Relaxed point defects in BiTa3O9 (Pnma)

Each is one defect in a periodic cell, named by the atoms that it adds and removes. Nearby atoms may have rearranged, and its site needn't be the most stable one. Unless it was free, the lattice is the bulk crystal's, which may come from another functional.

O in place of one Ta atom (Bi8O73Ta23, charge -7), relaxed in r2SCAN:
104
Lattice="6.5443 -7.68 0 -6.5443 -7.68 0 0 0 -12.5654" pbc="T T T"
Ta 0.137 -15.096 -12.552
Ta -0.072 -3.816 -12.522
Ta -0.273 -7.712 -12.274
O -0.353 -5.802 -12.291
Bi 3.518 -5.846 -12.121
O -4.568 -7.716 -12.036
O 1.782 -7.536 -11.955
Bi -3.33 -5.894 -11.98
O 1.826 -4.13 -12.022
O -0.819 -13.449 -11.875
O 1.956 -11.447 -11.912
O 6.176 -8.101 -10.762
O -2.01 -7.412 -10.793
O -0.122 -11.295 -10.578
O -2.656 -11.922 -10.466
O 3.818 -7.295 -10.462
O -0.141 -3.586 -10.539
O -4.245 -9.8 -10.426
O 0.082 -8.243 -10.401
O -2.585 -4.028 -10.391
O 2.282 -9.589 -10.169
O -4.529 -5.665 -10.2
O 1.79 -5.788 -9.985
Ta 1.89 -11.509 -9.825
Ta 1.948 -7.71 -9.778
Ta 1.873 -3.825 -9.849
Ta 5.346 -7.756 -9.138
Ta -1.403 -11.564 -8.996
Ta -1.354 -7.738 -8.988
Ta -1.399 -3.822 -8.921
O -1.4 -13.473 -8.682
O -1.272 -5.777 -8.712
O -1.224 -9.659 -8.604
O -1.262 -1.918 -8.56
O 0.597 -11.795 -8.36
O -3.217 -7.905 -8.314
O 0.621 -7.478 -8.263
O -6.061 -7.4 -8.34
O 0.608 -3.994 -8.306
O -3.415 -11.3 -8.249
O 3.117 -11.275 -8.177
O 3.168 -7.945 -8.191
Bi 0.239 -13.564 -6.835
O -1.412 -11.754 -6.792
Bi 0.324 -5.788 -6.767
O -1.344 -7.451 -6.678
O -1.392 -4.069 -6.748
O 5.129 -7.389 -6.534
O -3.685 -5.77 -6.535
O 2.801 -5.774 -6.533
Ta -3.269 -7.709 -6.427
Ta 3.282 -3.863 -6.265
Ta 3.29 -7.702 -6.237
Ta -3.28 -3.88 -6.231
O -2.868 -9.615 -6.037
O 3.733 -9.619 -5.957
O -5.128 -7.92 -5.766
O 1.426 -11.228 -5.715
Bi -0.316 -9.553 -5.672
O 1.383 -7.907 -5.683
O 1.394 -3.625 -5.714
Bi -0.336 -1.937 -5.692
O -3.11 -7.455 -4.344
O -3.118 -4.122 -4.269
O 3.433 -4.116 -4.316
O -0.585 -11.335 -4.216
O 5.988 -7.955 -4.168
O 3.391 -7.463 -4.24
O -0.586 -7.894 -4.15
O -0.603 -3.618 -4.147
O 1.242 -13.444 -3.853
O 1.217 -5.771 -3.908
O 1.335 -9.581 -3.719
O 1.397 -1.954 -3.748
Ta 1.408 -11.539 -3.566
Ta -5.06 -7.676 -3.593
Ta 1.383 -7.651 -3.463
Ta 1.435 -3.88 -3.54
O -1.981 -9.624 -2.752
Ta -1.888 -7.692 -2.657
Ta -1.863 -11.511 -2.643
O 4.58 -9.617 -2.636
Ta 4.718 -7.705 -2.635
Ta -1.887 -3.857 -2.618
O 4.651 -5.776 -2.467
O -2.017 -5.768 -2.397
O 2.635 -11.276 -2.063
O -3.874 -7.859 -2.106
O 2.675 -3.771 -2.07
O 0.131 -11.594 -2.013
O 2.657 -7.848 -1.996
O -6.384 -7.611 -1.991
O 0.108 -7.487 -1.887
O 0.146 -4.093 -1.944
O -1.781 -11.381 -0.575
O -1.923 -8.052 -0.637
O 4.749 -7.824 -0.588
O -1.882 -3.606 -0.551
O 1.13 -13.399 -0.532
Bi 2.673 -9.481 -0.28
O 0.41 -9.616 -0.205
O 0.472 -1.957 -0.239
Ta 0.093 -11.785 -0.007
Bi -3.792 -9.665 -0.031

O in place of one Ta atom (Bi8O73Ta23, charge -6, atomic moments summing to 0.9 μB), loosely relaxed in r2SCAN:
104
Lattice="6.5443 -7.68 0 -6.5443 -7.68 0 0 0 -12.5654" pbc="T T T"
Ta 0.128 -15.098 -12.542
Ta -0.072 -3.806 -12.525
Ta -0.274 -7.705 -12.273
O -0.351 -5.798 -12.293
Bi 3.517 -5.843 -12.115
O -4.569 -7.707 -12.029
O 1.79 -7.548 -11.967
O 1.829 -4.136 -12.034
O -0.833 -13.445 -11.89
O 1.951 -11.448 -11.911
Bi -3.303 -5.889 -11.948
O -1.99 -7.395 -10.795
O 6.18 -8.076 -10.737
O -0.123 -11.292 -10.573
O -2.66 -11.924 -10.471
O -4.208 -9.807 -10.467
O 3.821 -7.31 -10.466
O -0.136 -3.581 -10.542
O 0.087 -8.253 -10.403
O -2.586 -4.052 -10.391
O 2.289 -9.598 -10.159
O -4.543 -5.666 -10.197
O 1.802 -5.787 -9.998
Ta 1.875 -3.823 -9.86
Ta 1.888 -11.512 -9.818
Ta 1.948 -7.722 -9.783
Ta 5.311 -7.748 -9.118
Ta -1.405 -11.56 -8.998
Ta -1.348 -7.742 -8.981
Ta -1.395 -3.825 -8.922
O -1.404 -13.469 -8.685
O -1.255 -5.778 -8.706
O -1.217 -9.66 -8.597
O -1.26 -1.921 -8.563
O 0.595 -11.796 -8.353
O -3.413 -11.295 -8.253
O -3.211 -7.902 -8.316
O 0.633 -7.484 -8.264
O -6.06 -7.406 -8.336
O 0.616 -3.993 -8.312
O 3.119 -11.278 -8.178
O 3.184 -7.942 -8.198
Bi 0.246 -13.541 -6.83
O -1.408 -11.758 -6.791
Bi 0.323 -5.789 -6.767
O -1.387 -4.066 -6.752
O -1.339 -7.452 -6.678
O 5.139 -7.396 -6.556
O -3.683 -5.769 -6.532
O 2.807 -5.774 -6.536
Ta -3.269 -7.711 -6.431
Ta 3.278 -3.862 -6.269
Ta 3.291 -7.702 -6.232
Ta -3.275 -3.881 -6.231
O -2.863 -9.616 -6.036
O 3.732 -9.617 -5.956
O -5.127 -7.92 -5.764
O 1.425 -11.234 -5.714
Bi -0.326 -9.556 -5.686
O 1.387 -7.906 -5.678
O 1.393 -3.624 -5.713
Bi -0.333 -1.937 -5.703
O -3.116 -7.461 -4.334
O -3.121 -4.123 -4.266
O 3.429 -4.118 -4.315
O -0.589 -11.328 -4.216
O 5.982 -7.954 -4.17
O 3.395 -7.456 -4.239
O -0.588 -7.902 -4.146
O -0.606 -3.614 -4.149
O 1.232 -13.442 -3.862
O 1.211 -5.772 -3.902
O 1.34 -9.584 -3.713
O 1.393 -1.951 -3.74
Ta 1.407 -11.538 -3.567
Ta -5.068 -7.673 -3.595
Ta 1.378 -7.653 -3.47
Ta 1.429 -3.878 -3.543
Ta -1.868 -11.515 -2.651
O -1.993 -9.626 -2.735
Ta -1.889 -7.694 -2.655
O 4.579 -9.617 -2.615
Ta 4.72 -7.702 -2.638
Ta -1.886 -3.861 -2.622
O -2.011 -5.77 -2.391
O 4.634 -5.775 -2.448
O 2.635 -11.278 -2.06
O -3.88 -7.852 -2.095
O 2.672 -3.765 -2.068
O 0.124 -11.603 -2.009
O 2.658 -7.855 -2.001
O -6.389 -7.592 -1.988
O 0.107 -7.5 -1.877
O 0.144 -4.085 -1.943
O -1.801 -11.366 -0.568
O -1.929 -8.06 -0.628
O 4.737 -7.835 -0.579
O 1.122 -13.394 -0.529
O -1.891 -3.613 -0.542
Bi 2.707 -9.487 -0.325
O 0.407 -9.631 -0.207
O 0.454 -1.942 -0.234
Bi -3.789 -9.663 -0.081
Ta 0.078 -11.775 -0.003

O in place of one Bi atom (Bi7O73Ta24, charge +1), loosely relaxed in r2SCAN:
104
Lattice="6.5443 -7.68 0 -6.5443 -7.68 0 0 0 -12.5654" pbc="T T T"
Ta 0.072 -11.547 -12.562
Ta -0.035 -3.702 -12.559
O -0.399 -5.762 -12.365
O -0.494 -13.405 -12.268
Bi 3.538 -5.716 -12.051
O 1.885 -7.461 -12.039
O 1.833 -3.991 -11.972
O 1.878 -11.68 -11.855
O -4.764 -7.517 -11.945
O -2.732 -6.414 -11.665
O -1.893 -5.548 -11.484
O -0.237 -11.245 -10.579
O -0.167 -7.863 -10.596
O 6.313 -7.871 -10.577
O -2.716 -7.621 -10.573
O -0.36 -3.607 -10.587
O -2.719 -11.722 -10.46
O 3.832 -7.372 -10.485
O 2.043 -9.577 -10.154
O -4.643 -9.586 -10.106
O 1.874 -5.733 -10.091
Ta 1.841 -7.667 -9.869
Ta -4.786 -7.627 -9.888
O -4.572 -5.712 -9.854
Ta 1.699 -11.495 -9.834
Ta 1.874 -3.797 -9.842
Ta 5.084 -7.65 -8.983
O -1.556 -5.691 -9.05
Ta -1.474 -11.436 -8.94
Ta -1.382 -7.606 -8.931
O -1.344 -13.391 -8.785
Ta -1.242 -3.794 -8.781
O -1.283 -9.539 -8.683
O -1.264 -1.872 -8.647
O 3.231 -11.354 -8.477
O 0.563 -7.309 -8.358
O 0.53 -11.64 -8.321
O -3.425 -7.876 -8.311
O 3.083 -7.862 -8.262
O -6.002 -7.433 -8.349
O 0.627 -4.124 -8.31
O -3.444 -11.255 -8.235
O -1.429 -7.362 -6.86
Bi 0.261 -13.482 -6.778
O -1.433 -11.708 -6.789
O 5.111 -7.405 -6.802
O -1.407 -4.063 -6.791
O -3.779 -5.753 -6.595
Bi 0.421 -5.882 -6.496
O 2.766 -5.748 -6.527
Ta 3.223 -11.572 -6.327
Ta -3.297 -7.708 -6.327
Ta 3.286 -7.733 -6.278
Ta 3.251 -3.856 -6.238
O 3.592 -9.613 -6.133
O -2.887 -9.582 -6.044
O 1.377 -11.268 -5.771
O -5.168 -7.889 -5.754
O 1.365 -7.859 -5.752
O 1.382 -3.575 -5.707
Bi -0.32 -9.66 -5.632
Bi -0.268 -1.929 -5.582
O -3.106 -4.044 -4.375
O 3.421 -7.457 -4.315
O -3.125 -7.436 -4.337
O 3.43 -4.057 -4.279
O -0.565 -11.418 -4.19
O -0.583 -7.754 -4.215
O 5.979 -7.734 -4.198
O -0.569 -3.727 -4.165
O 1.338 -13.417 -3.903
O 1.305 -5.74 -3.934
O 1.225 -9.58 -3.817
O 1.218 -1.902 -3.772
Ta 1.446 -11.535 -3.587
Ta -5.1 -7.621 -3.574
Ta 1.422 -7.646 -3.565
Ta 1.436 -3.848 -3.522
Ta -1.83 -11.512 -2.652
O -1.805 -9.595 -2.736
O 4.747 -9.567 -2.705
Ta -1.851 -7.64 -2.712
Ta 4.701 -7.645 -2.695
Ta -1.849 -3.854 -2.668
O -2.033 -5.745 -2.42
O 4.45 -5.741 -2.316
O 2.694 -11.157 -2.134
O -3.853 -8.006 -2.106
O 2.676 -8.011 -2.106
O 2.691 -3.484 -2.059
O 0.188 -15.037 -1.955
O 0.195 -7.372 -1.966
O 0.209 -11.801 -1.95
O 0.193 -4.111 -1.927
O -1.795 -8.067 -0.627
O 4.662 -7.938 -0.569
O -1.848 -3.472 -0.595
O -1.813 -11.194 -0.549
Bi 2.954 -9.57 -0.444
Bi -3.602 -9.532 -0.416
O 0.517 -9.609 -0.297
O 0.44 -1.874 -0.292
Ta -0.009 -15.275 -0.017
Ta 0.006 -7.763 -0.029

Bi in place of one Ta atom (Bi9O72Ta23, charge -2), loosely relaxed in r2SCAN:
104
Lattice="6.5443 -7.68 0 -6.5443 -7.68 0 0 0 -12.5654" pbc="T T T"
Ta -0.033 -7.685 -12.533
Ta -0.006 -0.029 -12.549
O -0.428 -13.439 -12.308
O -0.482 -5.778 -12.256
O -4.685 -7.428 -12.231
Bi 3.61 -5.825 -12.174
O 1.88 -11.66 -12.072
O 1.865 -7.45 -12.053
O 1.853 -4.232 -12.142
Bi -3.017 -5.758 -11.986
O -4.159 -9.886 -10.657
O 6.15 -7.993 -10.665
O -0.152 -11.244 -10.597
O -0.08 -8.009 -10.563
O -0.103 -3.552 -10.601
O -2.627 -11.982 -10.475
O -2.45 -7.319 -10.454
O 3.803 -7.325 -10.458
O -2.603 -3.997 -10.477
O 2.112 -9.593 -10.27
O -4.506 -5.648 -10.206
O 1.773 -5.779 -10.016
Ta 1.86 -11.488 -9.859
Ta 1.869 -7.713 -9.874
Ta 1.904 -3.881 -9.913
Bi -4.65 -7.835 -9.825
Ta -1.405 -11.526 -9
Ta 5.093 -7.675 -8.971
Ta -1.379 -3.778 -8.986
Ta -1.342 -7.71 -8.937
O -1.449 -13.433 -8.677
O -1.217 -5.718 -8.726
O -1.166 -9.624 -8.631
O -1.259 -1.895 -8.59
O 0.595 -11.844 -8.395
O 0.64 -3.918 -8.37
O 3.107 -11.252 -8.253
O -3.406 -11.215 -8.294
O 3.116 -7.952 -8.25
O 0.637 -7.491 -8.328
O -6.126 -7.366 -8.244
O -3.224 -8.036 -8.136
O -1.398 -11.695 -6.817
Bi 0.297 -5.701 -6.841
O -1.394 -4.018 -6.805
Bi 0.234 -13.482 -6.734
O -1.327 -7.395 -6.717
O 5.086 -7.439 -6.697
O -3.709 -5.752 -6.567
O 2.829 -5.733 -6.578
Ta -3.27 -11.489 -6.3
Ta 3.255 -11.509 -6.288
Ta 3.221 -7.662 -6.265
Ta -3.237 -7.641 -6.238
O 3.677 -9.589 -5.992
O -2.804 -9.588 -5.934
Bi -0.355 -1.894 -5.766
O 1.401 -11.259 -5.738
Bi -0.358 -9.571 -5.738
O -5.123 -7.899 -5.725
O 1.357 -7.886 -5.701
O 1.404 -3.567 -5.747
O -3.095 -7.386 -4.278
O 3.399 -7.4 -4.3
O -3.12 -4.111 -4.314
O 3.431 -4.123 -4.335
O -0.605 -11.314 -4.208
O 5.934 -7.903 -4.204
O -0.609 -3.603 -4.206
O -0.616 -7.922 -4.142
O 1.236 -13.436 -3.918
O 1.209 -5.752 -3.941
O 1.322 -9.593 -3.733
O 1.328 -1.916 -3.742
Ta 1.41 -11.534 -3.6
Ta -5.133 -7.657 -3.571
Ta 1.384 -7.645 -3.564
Ta 1.417 -3.857 -3.604
Ta -1.873 -11.532 -2.705
Ta 4.677 -7.664 -2.7
Ta -1.859 -3.86 -2.699
O -1.922 -9.615 -2.583
O 4.596 -9.6 -2.592
Ta -1.886 -7.665 -2.65
O -2.036 -5.754 -2.351
O 4.501 -5.76 -2.344
O 2.66 -11.276 -2.102
O -3.88 -7.914 -2.107
O 2.647 -7.914 -2.088
O 2.667 -3.648 -2.122
O 0.124 -15.124 -1.995
O 0.148 -11.77 -1.982
O 0.15 -4.103 -1.99
O 0.147 -7.393 -1.937
O 4.648 -7.911 -0.591
O -1.874 -3.596 -0.575
O -1.885 -11.279 -0.536
Bi 2.902 -9.618 -0.503
O -1.892 -7.953 -0.53
Bi -3.68 -9.643 -0.414
O 0.426 -9.593 -0.299
O 0.441 -1.954 -0.277
Ta -0.008 -11.527 -0.013
Ta -0.011 -3.888 -0.006
